Relaxed surfaces of CsTlMnCl4 (P4/nmm)

Miller indices refer to the conventional cell with roughly a = 5.1 Å, c = 16.4 Å. A slab's termination, or an adsorbate's site, needn't be the most stable one. Unless it was free, the lattice is the bulk crystal's, which may come from another functional.

A (001) slab (16 Cl, 4 Cs, 4 Mn and 4 Tl atoms), relaxed in r2SCAN+rVV10+U:
28
Lattice="7.1199 0 0 0 7.1199 0 0 0 29.2886" pbc="T T F"
Cl 0 1.78 8.193
Cl 3.56 5.34 8.193
Cs 3.56 1.78 8.318
Cs 0 5.34 8.318
Mn 0 1.78 10.72
Mn 3.56 5.34 10.72
Cl 1.78 0 10.757
Cl 5.34 0 10.757
Cl 1.78 3.56 10.757
Cl 5.34 3.56 10.757
Tl 3.56 1.78 12.967
Tl 0 5.34 12.967
Cl 0 1.78 13.235
Cl 3.56 5.34 13.235
Cl 3.56 1.78 16.054
Cl 0 5.34 16.054
Tl 0 1.78 16.322
Tl 3.56 5.34 16.322
Cl 1.78 0 18.532
Cl 5.34 0 18.532
Cl 1.78 3.56 18.532
Cl 5.34 3.56 18.532
Mn 3.56 1.78 18.568
Mn 0 5.34 18.568
Cs 0 1.78 20.971
Cs 3.56 5.34 20.971
Cl 3.56 1.78 21.096
Cl 0 5.34 21.096

A (001) slab (16 Cl, 4 Cs, 4 Mn and 4 Tl atoms), relaxed in r2SCAN+rVV10+U:
28
Lattice="7.1199 0 0 0 7.1199 0 0 0 29.8359" pbc="T T F"
Cl 3.56 1.78 8.206
Cl 0 5.34 8.206
Tl 0 1.78 8.546
Tl 3.56 5.34 8.546
Cl 1.78 0 10.684
Cl 5.34 0 10.684
Mn 3.56 1.78 10.65
Cl 1.78 3.56 10.684
Cl 5.34 3.56 10.684
Mn 0 5.34 10.65
Cs 0 1.78 13.155
Cl 3.56 1.78 13.224
Cl 0 5.34 13.224
Cs 3.56 5.34 13.155
Cl 0 1.78 16.612
Cl 3.56 5.34 16.612
Cs 3.56 1.78 16.681
Cs 0 5.34 16.681
Cl 1.78 0 19.152
Cl 5.34 0 19.152
Mn 0 1.78 19.186
Cl 1.78 3.56 19.152
Cl 5.34 3.56 19.152
Mn 3.56 5.34 19.186
Tl 3.56 1.78 21.29
Tl 0 5.34 21.29
Cl 0 1.78 21.63
Cl 3.56 5.34 21.63

A (110) slab (32 Cl, 8 Cs, 8 Mn and 8 Tl atoms), relaxed in r2SCAN+rVV10+U:
56
Lattice="7.1199 0 0 0 16.2682 0 0 0 30.6198" pbc="T T F"
Cl 4.116 4.46 8.399
Cl 3.004 11.808 8.399
Cl 1.24 6.459 9.46
Cl 5.88 9.81 9.46
Cl 1.741 1.893 9.743
Cl 5.379 14.375 9.743
Mn 2.157 4.294 9.77
Mn 4.963 11.974 9.77
Cs 5.337 1.738 9.893
Cs 1.783 14.531 9.893
Tl 5.392 6.583 10.219
Tl 1.727 9.685 10.219
Cl 6.98 4.232 11.659
Cl 0.14 12.036 11.659
Cl 3.406 4.385 11.884
Cl 3.714 11.883 11.884
Cl 5.255 1.636 13.454
Cs 1.709 1.799 13.453
Mn 5.333 4.185 13.491
Mn 1.787 12.083 13.491
Cs 5.411 14.47 13.453
Cl 1.864 14.632 13.454
Tl 1.598 6.396 13.704
Cl 5.36 6.716 13.711
Cl 1.76 9.552 13.711
Tl 5.522 9.872 13.704
Cl 3.544 4.134 15.326
Cl 7.103 4.134 15.295
Cl 0.017 12.134 15.295
Cl 3.576 12.134 15.326
Tl 5.157 6.396 16.918
Cl 1.8 6.716 16.91
Cl 5.32 9.552 16.91
Tl 1.963 9.872 16.918
Mn 1.774 4.185 17.13
Mn 5.346 12.083 17.13
Cl 1.696 1.637 17.167
Cs 5.269 1.798 17.167
Cs 1.851 14.47 17.167
Cl 5.424 14.631 17.167
Cl 6.966 4.386 18.736
Cl 0.154 11.882 18.736
Cl 3.42 4.232 18.962
Cl 3.7 12.036 18.962
Tl 1.832 6.584 20.402
Tl 5.288 9.685 20.402
Cs 1.777 1.738 20.729
Cs 5.343 14.531 20.729
Mn 5.715 4.294 20.849
Mn 1.404 11.974 20.849
Cl 5.301 1.893 20.876
Cl 1.819 14.375 20.876
Cl 4.8 6.46 21.16
Cl 2.32 9.808 21.16
Cl 0.555 4.46 22.221
Cl 6.565 11.808 22.221

A (111) slab (48 Cl, 12 Cs, 12 Mn and 12 Tl atoms), relaxed in r2SCAN+rVV10+U with the first 36 atoms held:
84
Lattice="7.1199 0 0 0 33.3063 0 0 0 27.5351" pbc="T T F"
Tl 5.34 4.774 11.668
Cl 1.78 5.05 11.728
Tl 1.78 21.427 11.668
Cl 5.34 21.704 11.728
Cl 5.34 7.798 12.329
Cl 1.78 24.451 12.329
Tl 1.78 8.074 12.39
Tl 5.34 24.727 12.39
Cl 0 2.239 12.935
Cl 3.56 2.239 12.935
Mn 5.34 10.24 12.864
Cl 0 18.892 12.935
Cl 3.56 18.892 12.935
Mn 1.78 26.894 12.864
Cs 1.78 12.63 13.387
Cl 5.34 12.729 13.408
Cs 5.34 29.283 13.387
Cl 1.78 29.382 13.408
Cl 1.78 16.011 14.127
Cs 5.34 16.11 14.148
Cl 5.34 32.664 14.127
Cs 1.78 32.764 14.148
Cl 0 9.848 14.6
Cl 3.56 9.848 14.6
Cl 0 26.502 14.6
Cl 3.56 26.502 14.6
Mn 5.34 1.847 14.671
Mn 1.78 18.5 14.671
Tl 1.78 4.013 15.145
Tl 5.34 20.666 15.145
Cl 5.34 4.289 15.206
Cl 1.78 20.943 15.206
Cl 1.78 7.037 15.807
Cl 5.34 23.69 15.807
Tl 5.34 7.313 15.867
Tl 1.78 23.966 15.867
Cl 1.78 10.733 7.45
Cl 5.34 27.386 7.45
Tl 1.78 5.287 8.755
Tl 5.34 21.94 8.755
Cl 0.002 3.131 9.426
Cl 3.558 3.131 9.426
Cl 3.562 19.785 9.426
Cl 7.118 19.785 9.426
Mn 1.78 11.331 9.61
Mn 5.34 27.984 9.61
Cs 5.34 13.37 9.804
Cs 1.78 30.023 9.804
Cl 1.78 13.687 10.034
Cl 5.34 30.34 10.034
Cs 5.34 0.406 10.544
Cs 1.78 17.059 10.544
Cl 1.78 0.044 10.685
Cl 5.34 16.697 10.685
Mn 1.78 2.506 11.041
Cl 3.582 10.559 11.004
Cl 7.098 10.559 11.004
Mn 5.34 19.16 11.041
Cl 0.022 27.212 11.004
Cl 3.538 27.212 11.004
Cl 3.582 1.528 16.531
Cl 7.098 1.528 16.531
Mn 1.78 9.581 16.494
Cl 0.022 18.182 16.531
Cl 3.538 18.182 16.531
Mn 5.34 26.234 16.494
Cl 1.78 12.043 16.851
Cl 5.34 28.696 16.851
Cs 5.34 11.681 16.991
Cs 1.78 28.334 16.991
Cl 5.34 15.053 17.501
Cl 1.78 31.706 17.501
Cs 1.78 15.371 17.732
Cs 5.34 32.024 17.732
Mn 1.78 0.756 17.926
Mn 5.34 17.409 17.926
Cl 0.002 8.956 18.109
Cl 3.558 8.956 18.109
Cl 3.562 25.609 18.109
Cl 7.118 25.609 18.109
Tl 1.78 6.801 18.781
Tl 5.34 23.454 18.781
Cl 1.78 1.354 20.085
Cl 5.34 18.007 20.085

A (112) slab (32 Cl, 8 Cs, 8 Mn and 8 Tl atoms), relaxed in r2SCAN+rVV10+U:
56
Lattice="7.1199 0 0 0 17.758 0 0 0 31.5588" pbc="T T F"
Cl 5.34 11.406 7.425
Mn 5.34 11.166 9.655
Cs 1.78 13.087 9.985
Tl 1.78 4.193 10.591
Cl 5.34 13.366 10.619
Cl 0.005 10.005 10.773
Cl 3.555 10.005 10.773
Cl 3.589 1.884 10.856
Cl 7.091 1.884 10.856
Cs 5.34 16.709 11.309
Cl 1.78 16.351 11.418
Cl 1.78 7.089 11.946
Tl 5.34 7.427 12.136
Mn 1.78 0.975 12.239
Mn 1.78 9.486 12.52
Tl 5.34 2.874 13.391
Cl 1.78 11.864 13.36
Cl 1.78 3.35 13.513
Cs 5.34 11.775 13.6
Cl 0.016 0.317 14.042
Cl 3.544 0.317 14.042
Cl 3.581 8.908 14.247
Cl 7.099 8.908 14.247
Cl 5.34 15.019 14.628
Cs 1.78 15.104 14.683
Cl 5.34 5.897 14.865
Tl 1.78 6.073 15.024
Mn 5.34 17.339 15.61
Mn 5.34 8.186 15.95
Tl 1.78 1.694 16.534
Cl 5.34 1.87 16.694
Cs 1.78 10.421 16.876
Cl 5.34 10.506 16.931
Cl 3.581 16.617 17.313
Cl 7.099 16.617 17.313
Cl 0.016 7.45 17.517
Cl 3.544 7.45 17.517
Cl 1.78 4.417 18.046
Cs 5.34 13.751 17.959
Tl 5.34 4.893 18.168
Cl 1.78 13.661 18.199
Mn 1.78 16.039 19.04
Mn 1.78 6.791 19.32
Tl 5.34 0.341 19.421
Cl 1.78 0.677 19.613
Cl 1.78 9.174 20.142
Cs 5.34 8.816 20.25
Cl 3.589 5.883 20.703
Cl 7.091 5.883 20.703
Cl 0.005 15.519 20.786
Cl 3.555 15.519 20.786
Cl 5.34 12.159 20.94
Tl 1.78 3.573 20.968
Cs 1.78 12.437 21.574
Mn 5.34 14.359 21.906
Cl 5.34 14.117 24.135
